Relaxed structures: P-3m1 Ta2C(0001) on I-42m Cu2ZnGeSe4(101)

8 cells of Ta2C(0001) on 2 of Cu2ZnGeSe4(101), with [1-100] along [010]; the film is strained by +3.5% and +0.3% in the plane and −1.1% along its normal. The learned potential PET-MAD placed the film on the substrate, for up to three pairs of terminations. DFT then relaxed up to 6 Å on each side of the interface, with the rest of the substrate held and the rest of the film rigid, and the same atoms of each slab alone.

The interface (24 C, 20 Cu, 10 Ge, 40 Se, 48 Ta and 10 Zn atoms), relaxed in r2SCAN+rVV10:
152
Lattice="5.5615 0 0 0 12.4476 0 0 0 51.2" pbc="T T F"
Se 4.385 4.56 6.873
Se 1.604 10.784 6.873
Cu 2.961 3.06 7.695
Cu 0.181 9.284 7.695
Zn 3.206 5.93 8.345
Zn 0.425 12.154 8.345
Se 1.289 1.983 8.758
Se 4.07 8.207 8.758
Cu 5.196 3.893 9.022
Cu 2.415 10.116 9.022
Se 1.263 5.602 9.827
Se 4.044 11.826 9.827
Ge 2.793 1.331 10.508
Ge 0.013 7.555 10.508
Se 4.142 3.213 11.079
Se 1.361 9.437 11.079
Cu 2.713 5.056 11.649
Cu 5.494 11.279 11.649
Se 1.417 0.587 12.335
Se 4.198 6.811 12.335
Zn 0 2.508 12.96
Zn 2.781 8.732 12.96
Se 1.417 4.429 13.584
Se 4.198 10.653 13.584
Cu 2.781 0.018 14.203
Cu 0 6.241 14.203
Se 4.144 1.854 14.87
Se 1.363 8.078 14.87
Ge 2.781 3.751 15.447
Ge 0 9.975 15.447
Se 4.144 5.648 16.024
Se 1.363 11.871 16.024
Cu 0 1.26 16.691
Cu 2.781 7.484 16.691
Se 1.417 3.072 17.31
Se 4.198 9.296 17.31
Zn 0 4.993 17.935
Zn 2.781 11.217 17.935
Se 4.198 0.69 18.56
Se 1.417 6.914 18.56
Cu 2.781 2.502 19.179
Cu 0 8.726 19.179
Se 4.144 4.339 19.846
Se 1.363 10.562 19.846
Ge 0 0.012 20.423
Ge 2.781 6.236 20.423
Se 1.363 1.909 21
Se 4.144 8.132 21
Cu 0 3.745 21.667
Cu 2.781 9.969 21.667
Se 1.417 5.557 22.286
Se 4.198 11.781 22.286
Zn 2.781 1.254 22.911
Zn 0 7.478 22.911
Se 4.198 3.175 23.535
Se 1.417 9.399 23.535
Cu 2.781 4.987 24.154
Cu 0 11.211 24.154
Se 1.363 0.6 24.822
Se 4.144 6.824 24.822
Ge 0 2.497 25.398
Ge 2.781 8.72 25.398
Se 1.23 4.462 25.883
Se 4.09 10.637 25.925
Cu 2.884 0.137 26.641
Cu 0.008 6.33 26.711
Zn 3.058 3.88 27.25
Se 4.328 1.889 27.405
Se 1.495 8.05 27.375
Zn 0.041 9.923 27.63
Se 3.833 5.853 28.239
Se 1.29 11.847 28.209
Cu 4.918 2.597 29.903
Cu 2.198 8.338 29.86
Se 4.718 9.209 30.21
Ge 1.794 10.774 30.229
Se 4.52 0.098 30.32
Se 1.768 1.899 30.3
Ge 3.911 4.715 30.304
Se 1.068 6.177 30.299
Ta 2.764 0.054 32.176
Ta 0.04 1.553 32.249
Ta 2.892 3.144 32.24
Ta 0.065 4.721 32.245
Ta 2.831 6.209 32.22
Ta 0.135 7.816 32.175
Ta 2.839 9.385 32.182
Ta 5.533 10.913 32.169
C 1.936 4.688 33.439
C 4.737 6.254 33.417
C 1.919 7.819 33.433
C 4.676 9.357 33.445
C 1.88 10.917 33.435
C 4.656 0.025 33.477
C 1.895 1.586 33.483
C 4.704 3.13 33.47
Ta 3.771 7.793 34.627
Ta 0.979 9.351 34.648
Ta 3.739 10.912 34.648
Ta 0.96 0.008 34.669
Ta 3.743 1.585 34.672
Ta 0.979 3.15 34.668
Ta 3.781 4.7 34.674
Ta 1.006 6.254 34.67
Ta 2.794 0.026 37.087
Ta 0.013 1.582 37.087
Ta 2.794 3.138 37.087
Ta 0.013 4.694 37.087
Ta 2.794 6.25 37.087
Ta 0.013 7.806 37.087
Ta 2.794 9.362 37.087
Ta 0.013 10.918 37.087
C 4.649 0.027 38.315
C 1.869 1.583 38.315
C 4.649 3.139 38.315
C 1.869 4.695 38.315
C 4.649 6.251 38.315
C 1.869 7.807 38.315
C 4.649 9.363 38.315
C 1.869 10.919 38.315
Ta 0.943 0.027 39.544
Ta 3.724 1.583 39.544
Ta 0.943 3.139 39.544
Ta 3.724 4.695 39.544
Ta 0.943 6.251 39.544
Ta 3.724 7.807 39.544
Ta 0.943 9.363 39.544
Ta 3.724 10.919 39.544
Ta 2.786 0.027 41.957
Ta 0.005 1.583 41.957
Ta 2.786 3.139 41.957
Ta 0.005 4.695 41.957
Ta 2.786 6.251 41.957
Ta 0.005 7.807 41.957
Ta 2.786 9.363 41.957
Ta 0.005 10.919 41.957
C 4.638 0.028 43.163
C 1.857 1.584 43.163
C 4.638 3.14 43.163
C 1.857 4.696 43.163
C 4.638 6.252 43.163
C 1.857 7.808 43.163
C 4.638 9.364 43.163
C 1.857 10.919 43.163
Ta 0.936 0.027 44.391
Ta 3.717 1.583 44.391
Ta 0.936 3.138 44.391
Ta 3.717 4.694 44.391
Ta 0.936 6.25 44.391
Ta 3.717 7.806 44.391
Ta 0.936 9.362 44.391
Ta 3.717 10.918 44.391

The strained slab of P-3m1 Ta2C(0001) alone (24 C and 48 Ta atoms), relaxed in r2SCAN+rVV10:
72
Lattice="5.5615 0 0 0 12.4476 0 0 0 25.6" pbc="T T F"
Ta 0.078 1.55 6.701
Ta 2.859 3.106 6.7
Ta 0.078 4.662 6.7
Ta 2.859 6.218 6.7
Ta 0.078 7.774 6.7
Ta 2.859 9.33 6.7
Ta 0.078 10.886 6.7
Ta 2.859 12.442 6.7
C 1.927 1.55 7.891
C 4.708 3.106 7.891
C 1.927 4.662 7.891
C 4.708 6.218 7.891
C 1.927 7.774 7.891
C 4.708 9.33 7.891
C 1.927 10.886 7.891
C 4.708 12.442 7.891
Ta 3.772 1.55 9.125
Ta 0.992 3.106 9.125
Ta 3.772 4.662 9.125
Ta 0.992 6.218 9.125
Ta 3.772 7.774 9.125
Ta 0.992 9.33 9.126
Ta 3.772 10.886 9.126
Ta 0.992 12.442 9.125
Ta 0.038 1.55 11.572
Ta 2.819 3.106 11.572
Ta 0.038 4.662 11.572
Ta 2.819 6.218 11.572
Ta 0.038 7.774 11.572
Ta 2.819 9.33 11.572
Ta 0.038 10.886 11.572
Ta 2.819 12.442 11.572
C 1.893 1.552 12.8
C 4.674 3.107 12.8
C 1.893 4.663 12.8
C 4.674 6.219 12.8
C 1.893 7.775 12.8
C 4.674 9.331 12.8
C 1.893 10.887 12.8
C 4.674 12.443 12.8
Ta 3.748 1.551 14.029
Ta 0.968 3.107 14.029
Ta 3.748 4.663 14.029
Ta 0.968 6.219 14.029
Ta 3.748 7.775 14.029
Ta 0.968 9.331 14.029
Ta 3.748 10.887 14.029
Ta 0.968 12.443 14.029
Ta 0.03 1.552 16.442
Ta 2.811 3.108 16.442
Ta 0.03 4.663 16.442
Ta 2.811 6.22 16.442
Ta 0.03 7.775 16.442
Ta 2.811 9.331 16.442
Ta 0.03 10.887 16.442
Ta 2.811 12.443 16.442
C 1.882 1.552 17.648
C 4.663 3.108 17.648
C 1.882 4.664 17.648
C 4.663 6.22 17.648
C 1.882 7.776 17.648
C 4.663 9.332 17.648
C 1.882 10.888 17.648
C 4.663 12.444 17.648
Ta 3.742 1.551 18.876
Ta 0.961 3.107 18.876
Ta 3.742 4.663 18.876
Ta 0.961 6.219 18.876
Ta 3.742 7.775 18.876
Ta 0.961 9.331 18.876
Ta 3.742 10.887 18.876
Ta 0.961 12.443 18.876

The interface (24 C, 20 Cu, 10 Ge, 40 Se, 48 Ta and 10 Zn atoms), relaxed in r2SCAN+rVV10:
152
Lattice="5.5615 0 0 0 12.4476 0 0 0 51.2" pbc="T T F"
Se 1.168 5.478 6.624
Se 3.949 11.702 6.624
Se 4.241 3.115 7.629
Se 1.46 9.339 7.629
Ge 3.187 1.028 7.744
Ge 0.407 7.252 7.744
Cu 2.768 4.892 8.347
Cu 5.549 11.116 8.347
Se 1.307 0.586 9.075
Se 4.087 6.81 9.075
Zn 5.557 2.623 9.652
Zn 2.777 8.846 9.652
Se 1.454 4.463 10.314
Se 4.235 10.687 10.314
Cu 2.766 0.043 10.911
Cu 5.547 6.267 10.911
Se 4.156 1.877 11.576
Se 1.376 8.101 11.576
Ge 2.781 3.751 12.175
Ge 0 9.975 12.175
Se 4.144 5.648 12.751
Se 1.363 11.871 12.751
Cu 0 1.26 13.418
Cu 2.781 7.484 13.418
Se 1.417 3.072 14.037
Se 4.198 9.296 14.037
Zn 0 4.993 14.662
Zn 2.781 11.217 14.662
Se 4.198 0.69 15.287
Se 1.417 6.914 15.287
Cu 2.781 2.502 15.906
Cu 0 8.726 15.906
Se 4.144 4.339 16.573
Se 1.363 10.562 16.573
Ge 0 0.012 17.15
Ge 2.781 6.236 17.15
Se 1.363 1.909 17.727
Se 4.144 8.132 17.727
Cu 0 3.745 18.394
Cu 2.781 9.969 18.394
Se 1.417 5.557 19.013
Se 4.198 11.781 19.013
Zn 2.781 1.254 19.638
Zn 0 7.478 19.638
Se 4.198 3.175 20.263
Se 1.417 9.399 20.263
Cu 2.781 4.987 20.882
Cu 0 11.211 20.882
Se 1.363 0.6 21.549
Se 4.144 6.824 21.549
Ge 0 2.497 22.126
Ge 2.781 8.72 22.126
Se 1.363 4.393 22.702
Se 4.144 10.617 22.702
Cu 2.781 0.006 23.369
Cu 0 6.23 23.369
Se 4.198 1.818 23.989
Se 1.417 8.042 23.989
Zn 2.781 3.739 24.613
Zn 0 9.963 24.613
Se 4.198 5.66 25.238
Se 1.417 11.884 25.238
Cu 5.448 1.145 25.946
Cu 2.754 7.44 25.907
Se 1.318 3.006 26.455
Se 4.118 9.296 26.533
Ge 0.065 4.983 27.011
Ge 2.768 11.222 27.118
Se 1.425 6.784 27.816
Se 4.175 0.566 27.901
Cu 2.844 2.459 28.159
Cu 0.018 8.614 28.235
Se 3.998 4.484 28.585
Se 1.322 10.521 28.912
Zn 1.891 5.898 30.194
Zn 5.319 12.148 30.163
Se 2.015 2.676 30.533
Cu 5.113 4.452 30.537
Se 4.843 7.827 30.529
Cu 2.998 10.749 30.53
Ta 1.139 4.435 32.447
Ta 3.917 6.048 32.388
Ta 1.105 7.612 32.438
Ta 1.036 1.322 32.452
Ta 3.87 2.896 32.451
Ta 3.865 9.186 32.475
Ta 1.159 10.723 32.458
Ta 3.922 12.242 32.468
C 2.993 4.452 33.637
C 0.192 6.051 33.611
C 2.979 7.593 33.639
C 0.181 9.155 33.648
C 2.93 1.364 33.655
C 0.191 2.897 33.666
C 2.938 10.719 33.724
C 0.165 12.223 33.712
Ta 2.039 6.027 34.843
Ta 4.797 1.367 34.903
Ta 2.024 2.923 34.888
Ta 4.817 4.486 34.852
Ta 4.811 7.579 34.873
Ta 2.027 9.126 34.893
Ta 4.809 10.686 34.9
Ta 2.021 12.262 34.895
Ta 1.063 1.36 37.318
Ta 3.844 2.916 37.318
Ta 1.063 4.472 37.318
Ta 3.844 6.028 37.318
Ta 1.063 7.584 37.318
Ta 3.844 9.14 37.318
Ta 1.063 10.695 37.318
Ta 3.844 12.252 37.318
C 2.919 1.361 38.546
C 0.138 2.917 38.546
C 2.919 4.473 38.546
C 0.138 6.029 38.546
C 2.919 7.585 38.546
C 0.138 9.141 38.546
C 2.919 10.697 38.546
C 0.138 12.252 38.546
Ta 4.773 1.361 39.774
Ta 1.993 2.917 39.774
Ta 4.773 4.473 39.774
Ta 1.993 6.029 39.774
Ta 4.773 7.585 39.774
Ta 1.993 9.14 39.774
Ta 4.773 10.697 39.774
Ta 1.993 12.252 39.774
Ta 1.055 1.361 42.188
Ta 3.836 2.917 42.188
Ta 1.055 4.473 42.188
Ta 3.836 6.029 42.188
Ta 1.055 7.585 42.188
Ta 3.836 9.141 42.188
Ta 1.055 10.697 42.188
Ta 3.836 12.253 42.188
C 2.907 1.361 43.394
C 0.126 2.917 43.394
C 2.907 4.473 43.394
C 0.126 6.029 43.394
C 2.907 7.585 43.394
C 0.126 9.141 43.394
C 2.907 10.697 43.394
C 0.126 12.253 43.394
Ta 4.767 1.36 44.621
Ta 1.986 2.916 44.621
Ta 4.767 4.472 44.621
Ta 1.986 6.028 44.621
Ta 4.767 7.584 44.621
Ta 1.986 9.14 44.621
Ta 4.767 10.696 44.621
Ta 1.986 12.252 44.621
